Relaxed surfaces of Ni4Li2Ca9PbSi8O32 (P1)

Miller indices refer to the conventional cell with roughly a = 8.0 Å, b = 11.1 Å, c = 8.0 Å, alpha = 90.0°, beta = 73.8°, gamma = 90.0°. A slab's termination, or an adsorbate's site, needn't be the most stable one. Unless it was free, the lattice is the bulk crystal's, which may come from another functional.

A (010) slab (9 Ca, 2 Li, 4 Ni, 32 O, 1 Pb and 8 Si atoms, net moment 4 μB), relaxed in r2SCAN with the first 24 atoms held:
56
Lattice="7.9715 0 0 -2.0818 7.8638 0 0 0 25.5084" pbc="T T F"
O -0.519 1.982 9.328
O 2.437 5.701 9.267
Si -1.167 6.541 9.643
O -0.23 7.852 9.673
Si 3.917 2.65 9.829
O 4.974 3.913 9.891
O -0.532 5.187 10.43
O 4.538 1.325 10.541
O 2.461 2.866 10.542
O 5.45 6.749 10.576
Ca 6.649 0.95 11.227
Ca 1.606 4.842 11.161
Pb 5.638 4.894 11.779
Ca 2.595 0.88 11.873
O 6.421 3.027 12.509
O 3.621 5.262 12.509
O 1.522 6.778 12.504
O 0.492 1.393 12.632
Si 2.95 6.615 13.288
O 3.98 7.841 13.316
Si -0.156 2.709 13.377
O 0.808 4.014 13.355
O 6.379 5.881 13.606
O 3.503 1.731 13.754
Ca 4.312 3.102 6.569
Ca -0.865 7.015 6.591
O 3.275 4.875 6.941
O 0.598 1.147 7.138
O 6.356 2.763 7.15
O 1.121 6.422 7.084
O 6.169 0.113 7.805
Si 7.083 1.43 7.786
Si 1.916 5.16 7.79
O 0.918 3.899 8.043
O 6.338 5.874 8.228
O 3.486 2.181 8.31
Li 4.309 6.021 8.422
Ca 1.998 7.829 8.711
Ni 1.455 2.095 8.804
Ni -0.993 3.925 8.759
Ni 0.036 0.101 14.198
Ni 0.442 5.963 14.165
Li 5.38 1.633 14.329
Ca 3.061 3.83 14.354
O 2.448 6.017 14.732
O 7.307 2.043 14.781
O -0.123 7.779 14.837
Si 2.95 1.149 15.206
Si 6.018 5.452 15.259
O 4.96 4.281 15.418
O -0.46 5.086 15.816
O 5.423 6.869 15.826
O 2.132 2.393 15.919
O 4.282 0.79 16.063
Ca 0.166 3.089 16.423
Ca 3.353 6.943 16.441

A (010) slab (9 Ca, 2 Li, 4 Ni, 32 O, 1 Pb and 8 Si atoms, net moment 4 μB), relaxed in r2SCAN with the first 18 atoms held:
56
Lattice="7.9715 0 0 -2.0818 7.8638 0 0 0 25.5084" pbc="T T F"
Ca 4.312 3.102 6.568
Ca -0.865 7.015 6.591
O 3.275 4.875 6.94
O 0.598 1.147 7.138
O 6.356 2.763 7.149
O 1.121 6.422 7.084
O 6.169 0.113 7.804
Si 7.083 1.43 7.785
Si 1.916 5.16 7.789
O 0.918 3.899 8.042
O 6.338 5.874 8.228
O 3.486 2.181 8.309
Li 4.309 6.021 8.421
Ca 1.998 7.829 8.711
Ni 1.455 2.095 8.803
Ni -0.993 3.925 8.758
O -0.519 1.982 9.327
O 2.437 5.701 9.266
O -0.238 7.817 9.642
Si -1.185 6.524 9.673
Si 3.909 2.611 9.859
O 4.961 3.862 9.909
O -0.563 5.172 10.446
O 4.516 1.273 10.547
O 2.452 2.803 10.558
O 5.437 6.742 10.609
Ca 1.582 4.768 11.098
Ca 6.63 0.926 11.168
Pb 5.599 4.895 11.781
Ca 2.631 0.86 11.974
O 6.44 3.047 12.375
O 1.53 6.7 12.376
O 0.47 1.398 12.535
O 3.594 5.123 12.51
Si 2.916 6.506 13.193
Si -0.19 2.7 13.27
O 3.957 7.721 13.273
O 0.819 3.951 13.423
O 6.314 5.853 13.685
O 3.657 1.768 13.853
Ni 0.042 0.114 14.131
Ni 0.404 5.897 14.141
Li 5.425 1.367 14.371
Ca 3.082 3.803 14.45
O 2.376 5.972 14.648
O -0.072 7.787 14.632
O 7.239 2.034 14.668
Si 3.004 1.081 15.221
Si 5.998 5.582 15.372
O 4.756 4.629 15.71
O 2.143 2.291 15.939
O -0.508 5.071 15.862
O 5.53 7.075 15.866
O 4.279 0.607 16.099
Ca 0.155 3.018 16.331
Ca 3.424 6.732 16.391

A (010) slab (9 Ca, 2 Li, 4 Ni, 32 O, 1 Pb and 8 Si atoms, net moment 4 μB), relaxed in r2SCAN with the first 18 atoms held:
56
Lattice="7.9715 0 0 -2.0818 7.8638 0 0 0 25.5084" pbc="T T F"
Ca 0.166 3.089 6.586
Ca 3.353 6.943 6.568
O 4.282 0.79 6.946
O 2.132 2.393 7.09
O -0.46 5.086 7.193
O 5.423 6.869 7.183
O 4.96 4.281 7.591
Si 2.95 1.149 7.803
Si 6.018 5.452 7.75
O 7.307 2.043 8.228
O -0.123 7.779 8.172
O 2.448 6.017 8.277
Li 5.38 1.633 8.68
Ca 3.061 3.83 8.655
Ni 0.036 0.101 8.811
Ni 0.442 5.963 8.844
O 3.503 1.731 9.255
O 6.379 5.881 9.403
O 0.811 3.986 9.618
Si -0.172 2.704 9.66
O 3.95 7.806 9.692
Si 2.936 6.571 9.756
O 0.462 1.394 10.406
O 6.392 3.009 10.495
O 3.599 5.211 10.502
O 1.521 6.726 10.546
Ca 2.566 0.828 11.093
Pb 5.621 4.876 11.18
Ca 6.626 0.961 11.805
Ca 1.65 4.856 11.969
O 5.481 6.78 12.281
O 2.453 2.823 12.417
O 4.497 1.224 12.468
O -0.545 5.171 12.532
O 4.987 3.824 13.02
Si 3.911 2.597 13.102
Si -1.211 6.518 13.276
O -0.245 7.795 13.413
O -0.523 1.996 13.715
O 2.519 5.768 13.881
Ni 1.454 2.111 14.204
Ni -1.023 3.936 14.223
Ca 1.971 7.852 14.379
O 3.486 2.213 14.655
O 6.239 5.858 14.685
Li 4.27 6.08 14.761
O 0.915 3.941 14.899
O 6.179 0.158 15.303
Si 7.087 1.484 15.272
Si 1.902 5.175 15.299
O 0.61 1.22 15.904
O 6.343 2.823 15.87
O 1.069 6.418 15.984
O 3.216 4.85 16.201
Ca -0.95 7.023 16.321
Ca 4.278 3.067 16.451

A (010) slab with H added as an adsorbate (9 Ca, 1 H, 2 Li, 4 Ni, 32 O, 1 Pb and 8 Si atoms, net moment 5 μB), relaxed in r2SCAN with the first 18 atoms held:
57
Lattice="7.9715 0 0 -2.0818 7.8638 0 0 0 25.5084" pbc="T T F"
Ca 0.166 3.089 6.586
Ca 3.353 6.943 6.568
O 4.282 0.79 6.946
O 2.132 2.393 7.09
O -0.46 5.086 7.193
O 5.423 6.869 7.183
O 4.96 4.281 7.591
Si 2.95 1.149 7.803
Si 6.018 5.452 7.75
O 7.307 2.043 8.228
O -0.123 7.779 8.172
O 2.448 6.017 8.277
Li 5.38 1.633 8.68
Ca 3.061 3.83 8.655
Ni 0.036 0.101 8.811
Ni 0.442 5.963 8.844
O 3.503 1.731 9.255
O 6.379 5.881 9.403
Si -0.174 2.631 9.694
O 0.796 3.93 9.684
Si 2.89 6.55 9.787
O 3.918 7.777 9.762
O 0.49 1.314 10.422
O 3.459 5.182 10.544
O 6.415 2.846 10.553
O 1.452 6.726 10.555
Ca 2.609 0.86 11.085
Pb 5.601 4.819 11.179
Ca 6.604 0.946 11.883
Ca 1.561 4.763 11.927
O 2.391 2.751 12.55
O 4.454 1.164 12.637
O 5.343 6.808 12.614
O -0.529 5.238 12.735
Si 3.815 2.508 13.304
O 4.885 3.73 13.389
Si -1.289 6.505 13.476
O -0.324 7.759 13.827
O 7.25 1.864 14.022
Li 4.404 5.478 13.964
O 2.562 5.589 14.049
Ni 6.846 3.918 14.348
Ni 1.312 1.923 14.373
Ca 2.047 7.745 14.509
O 3.311 2.064 14.825
O 6.133 5.799 14.865
O 0.847 3.803 14.966
Si 1.807 5.006 15.367
Si 6.951 1.635 15.654
O 5.681 0.68 16
O 1.157 6.27 16.149
O 0.427 1.16 16.224
O 6.431 3.119 16.161
Ca -0.873 7.01 16.339
O 3.003 4.492 16.51
Ca 4.401 2.607 16.583
H 3.111 5.268 17.072

A (010) slab with H added as an adsorbate (9 Ca, 1 H, 2 Li, 4 Ni, 32 O, 1 Pb and 8 Si atoms, net moment 5 μB), relaxed in r2SCAN with the first 18 atoms held:
57
Lattice="7.9715 0 0 -2.0818 7.8638 0 0 0 25.5084" pbc="T T F"
Ca 0.166 3.089 6.586
Ca 3.353 6.943 6.568
O 4.282 0.79 6.946
O 2.132 2.393 7.09
O -0.46 5.086 7.193
O 5.423 6.869 7.183
O 4.96 4.281 7.591
Si 2.95 1.149 7.803
Si 6.018 5.452 7.75
O 7.307 2.043 8.228
O -0.123 7.779 8.172
O 2.448 6.017 8.277
Li 5.38 1.633 8.68
Ca 3.061 3.83 8.655
Ni 0.036 0.101 8.811
Ni 0.442 5.963 8.844
O 3.503 1.731 9.255
O 6.379 5.881 9.403
Si -0.172 2.639 9.689
O 0.797 3.937 9.67
Si 2.894 6.552 9.784
O 3.93 7.774 9.757
O 0.506 1.327 10.415
O 3.464 5.18 10.533
O 6.426 2.849 10.561
O 1.46 6.74 10.556
Ca 2.616 0.874 11.102
Pb 5.594 4.821 11.2
Ca 6.65 0.913 11.853
Ca 1.557 4.764 11.902
O 4.521 1.223 12.583
O 2.456 2.793 12.596
O 5.328 6.761 12.628
O -0.52 5.2 12.796
Si 3.9 2.533 13.317
O 4.957 3.749 13.484
Si -1.276 6.514 13.466
O -0.324 7.821 13.568
O 2.478 5.617 13.878
O 7.376 1.897 13.962
Li 4.352 5.431 14.156
Ni 1.429 1.982 14.316
Ca 1.875 7.698 14.297
Ni -1.034 3.928 14.393
O 3.412 2.001 14.822
O 6.208 5.868 14.913
O 0.943 3.812 15.11
Si 1.952 5.071 15.347
Si 7.106 1.542 15.547
O 5.917 0.334 15.695
O 1.17 6.346 16.035
H 4.105 7.307 15.952
O 0.514 1.015 16.183
O 6.405 2.866 16.156
O 3.305 4.816 16.214
Ca 4.272 2.991 16.516
Ca -0.806 6.866 16.531

A (010) slab with H added as an adsorbate (9 Ca, 1 H, 2 Li, 4 Ni, 32 O, 1 Pb and 8 Si atoms, net moment 5 μB), relaxed in r2SCAN with the first 18 atoms held:
57
Lattice="7.9715 0 0 -2.0818 7.8638 0 0 0 25.5084" pbc="T T F"
Ca 0.166 3.089 6.586
Ca 3.353 6.943 6.568
O 4.282 0.79 6.946
O 2.132 2.393 7.09
O -0.46 5.086 7.193
O 5.423 6.869 7.183
O 4.96 4.281 7.591
Si 2.95 1.149 7.803
Si 6.018 5.452 7.75
O 7.307 2.043 8.228
O -0.123 7.779 8.172
O 2.448 6.017 8.277
Li 5.38 1.633 8.68
Ca 3.061 3.83 8.655
Ni 0.036 0.101 8.811
Ni 0.442 5.963 8.844
O 3.503 1.731 9.255
O 6.379 5.881 9.403
Si -0.178 2.635 9.697
O 0.795 3.935 9.695
O 3.93 7.781 9.744
Si 2.9 6.558 9.773
O 0.492 1.317 10.416
O 6.404 2.834 10.549
O 3.484 5.192 10.525
O 1.472 6.739 10.559
Ca 2.599 0.862 11.105
Pb 5.595 4.813 11.207
Ca 6.617 0.904 11.859
Ca 1.635 4.804 11.894
O 4.457 1.211 12.609
O 2.373 2.781 12.601
O 5.434 6.746 12.595
O -0.428 5.119 12.878
Si 3.826 2.537 13.311
O 4.855 3.784 13.358
Si -1.21 6.447 13.487
O -0.287 7.766 13.638
O 7.36 1.979 13.844
H 0.63 4.312 14.212
O 2.529 5.609 14.163
Ni 1.378 1.919 14.308
Ni 6.583 3.835 14.358
Li 4.357 6.116 14.366
Ca 1.929 7.744 14.455
O 3.355 2.06 14.834
O 6.208 5.792 14.905
O 0.859 3.929 15.085
O 6.103 0.069 15.35
Si 6.987 1.403 15.375
Si 1.936 5.158 15.627
O 0.503 1.162 16.033
O 6.212 2.706 16.017
O 1.059 6.408 16.199
Ca -0.997 6.991 16.499
Ca 4.157 2.867 16.655
O 2.97 4.588 16.689

A (010) slab with H added as an adsorbate (9 Ca, 1 H, 2 Li, 4 Ni, 32 O, 1 Pb and 8 Si atoms, net moment 5 μB), relaxed in r2SCAN with the first 18 atoms held:
57
Lattice="7.9715 0 0 -2.0818 7.8638 0 0 0 25.5084" pbc="T T F"
Ca 0.166 3.089 6.586
Ca 3.353 6.943 6.568
O 4.282 0.79 6.946
O 2.132 2.393 7.09
O -0.46 5.086 7.193
O 5.423 6.869 7.183
O 4.96 4.281 7.591
Si 2.95 1.149 7.803
Si 6.018 5.452 7.75
O 7.307 2.043 8.228
O -0.123 7.779 8.172
O 2.448 6.017 8.277
Li 5.38 1.633 8.68
Ca 3.061 3.83 8.655
Ni 0.036 0.101 8.811
Ni 0.442 5.963 8.844
O 3.503 1.731 9.255
O 6.379 5.881 9.403
Si -0.168 2.636 9.692
O 0.797 3.938 9.682
O 3.928 7.778 9.749
Si 2.891 6.559 9.778
O 0.5 1.32 10.417
O 6.417 2.841 10.549
O 3.461 5.191 10.535
O 1.461 6.74 10.554
Ca 2.615 0.868 11.123
Pb 5.592 4.812 11.163
Ca 6.62 0.919 11.858
Ca 1.599 4.806 11.944
O 4.496 1.204 12.627
O 2.43 2.802 12.576
O 5.338 6.767 12.614
O -0.521 5.191 12.712
Si 3.848 2.516 13.335
Si -1.24 6.518 13.414
O 4.909 3.739 13.515
O -0.265 7.802 13.508
O 7.353 1.951 13.911
Li 4.415 5.519 14.101
O 2.534 5.584 14.08
Ni 1.39 1.866 14.277
Ni 6.832 3.938 14.257
Ca 1.979 7.737 14.495
O 3.308 2.019 14.821
O 6.267 5.847 14.849
O 0.975 3.833 15.197
Si 7.023 1.583 15.517
Si 2.057 5.101 15.57
O 5.71 0.724 15.802
H 0.374 3.595 15.941
O 0.492 1.022 16.037
O 6.692 3.099 16.131
O 1.149 6.305 16.195
Ca 4.497 2.834 16.451
O 3.251 4.59 16.493
Ca -0.904 6.878 16.535

A (010) slab with H added as an adsorbate (9 Ca, 1 H, 2 Li, 4 Ni, 32 O, 1 Pb and 8 Si atoms, net moment 5 μB), relaxed in r2SCAN with the first 18 atoms held:
57
Lattice="7.9715 0 0 -2.0818 7.8638 0 0 0 25.5084" pbc="T T F"
Ca 4.312 3.102 6.568
Ca -0.865 7.015 6.591
O 3.275 4.875 6.94
O 0.598 1.147 7.138
O 6.356 2.763 7.149
O 1.121 6.422 7.084
O 6.169 0.113 7.804
Si 7.083 1.43 7.785
Si 1.916 5.16 7.789
O 0.918 3.899 8.042
O 6.338 5.874 8.228
O 3.486 2.181 8.309
Li 4.309 6.021 8.421
Ca 1.998 7.829 8.711
Ni 1.455 2.095 8.803
Ni -0.993 3.925 8.758
O -0.519 1.982 9.327
O 2.437 5.701 9.266
Si -1.185 6.523 9.677
O -0.217 7.821 9.669
Si 3.926 2.616 9.844
O 5.001 3.827 9.813
O -0.526 5.172 10.4
O 4.512 1.274 10.573
O 2.48 2.84 10.579
O 5.433 6.795 10.56
Ca 1.574 4.817 11.117
Ca 6.662 0.919 11.166
Pb 5.545 4.859 11.815
Ca 2.607 0.885 11.92
O 6.373 2.821 12.59
O 3.389 5.154 12.627
O 1.336 6.74 12.593
O 0.508 1.298 12.708
Si 2.779 6.517 13.323
Si -0.205 2.603 13.406
O 3.853 7.72 13.365
O 0.743 3.905 13.556
O 6.306 5.96 13.932
Li 5.434 1.615 13.985
O 3.577 1.683 14.122
Ni 7.827 0.054 14.241
Ni 0.338 5.843 14.295
Ca 2.988 3.832 14.521
O 7.261 1.939 14.834
O 2.28 6.02 14.819
O -0.084 7.8 15.213
Si 5.95 5.563 15.539
Si 3.082 1.199 15.605
O 4.649 4.684 15.812
H -0.682 7.563 15.955
O -0.579 5.013 16.058
O 5.59 7.077 16.125
O 2.161 2.408 16.211
Ca 0.095 2.979 16.507
Ca 3.411 6.787 16.511
O 4.235 0.665 16.566

A (010) slab (9 Ca, 2 Li, 4 Ni, 32 O, 1 Pb and 8 Si atoms, net moment 4 μB), relaxed in r2SCAN with the first 18 atoms held:
56
Lattice="7.9715 0 0 -2.0818 7.8638 0 0 0 25.5084" pbc="T T F"
Ca 0.166 3.089 6.586
Ca 3.353 6.943 6.568
O 4.282 0.79 6.946
O 2.132 2.393 7.09
O -0.46 5.086 7.193
O 5.423 6.869 7.183
O 4.96 4.281 7.591
Si 2.95 1.149 7.803
Si 6.018 5.452 7.75
O 7.307 2.043 8.228
O -0.123 7.779 8.172
O 2.448 6.017 8.277
Li 5.38 1.633 8.68
Ca 3.061 3.83 8.655
Ni 0.036 0.101 8.811
Ni 0.442 5.963 8.844
O 3.503 1.731 9.255
O 6.379 5.881 9.403
O 0.811 3.985 9.612
Si -0.168 2.704 9.66
O 3.948 7.808 9.7
Si 2.936 6.571 9.759
O 0.461 1.392 10.405
O 6.402 3.012 10.513
O 3.6 5.207 10.501
O 1.519 6.707 10.547
Ca 2.571 0.807 11.076
Pb 5.616 4.882 11.175
Ca 6.637 0.993 11.826
Ca 1.655 4.833 11.983
O 5.478 6.807 12.263
O 2.428 2.773 12.361
O 4.513 1.211 12.464
O -0.552 5.205 12.509
O 4.891 3.852 13.036
Si 3.866 2.559 13.087
Si -1.215 6.558 13.257
O -0.24 7.822 13.431
O 2.619 5.765 13.848
O 7.343 1.961 13.851
Ni 1.414 2.004 14.202
Ni -0.916 4.008 14.235
Li 4.383 5.3 14.392
Ca 2.073 7.834 14.44
O 3.429 2.162 14.621
O 1.014 3.907 14.727
O 6.224 5.9 14.654
Si 2.007 5.097 15.248
Si 7.044 1.696 15.489
O 5.768 0.773 15.824
O 0.536 1.154 15.985
O 6.575 3.204 15.991
O 1.144 6.303 15.956
O 3.318 4.638 16.081
Ca -0.879 6.948 16.324
Ca 4.45 2.822 16.431
